Relaxed crystal structures

LuSF (P4/nmm), relaxed in PBE:
{"group": "P4/nmm", "origin": 2, "cell": {"a": 3.711, "c": 6.822}, "sites": [["Lu", "2c", 0.25, 0.25, 0.23], ["S", "2c", 0.25, 0.25, 0.6423], ["F", "2a", 0.75, 0.25, 0]]}

ThSbF (P4/nmm), relaxed in r2SCAN:
{"group": "P4/nmm", "origin": 2, "cell": {"a": 4.225, "c": 7.613}, "sites": [["Th", "2c", 0.25, 0.25, 0.2118], ["Sb", "2c", 0.25, 0.25, 0.6394], ["F", "2a", 0.75, 0.25, 0]]}

HoSeF (P4/nmm), relaxed in r2SCAN:
{"group": "P4/nmm", "origin": 2, "cell": {"a": 3.845, "c": 7.05}, "sites": [["Ho", "2c", 0.25, 0.25, 0.2148], ["Se", "2c", 0.25, 0.25, 0.6449], ["F", "2a", 0.75, 0.25, 0]]}

DySeF (P4/nmm), relaxed in r2SCAN:
{"group": "P4/nmm", "origin": 2, "cell": {"a": 3.866, "c": 7.059}, "sites": [["Dy", "2c", 0.25, 0.25, 0.215], ["Se", "2c", 0.25, 0.25, 0.645], ["F", "2a", 0.75, 0.25, 0]]}

YbHF (P4/nmm), relaxed in r2SCAN:
{"group": "P4/nmm", "origin": 2, "cell": {"a": 3.634, "c": 5.83}, "sites": [["Yb", "2c", 0.25, 0.25, 0.2509], ["H", "2c", 0.25, 0.25, 0.6347], ["F", "2a", 0.75, 0.25, 0]]}
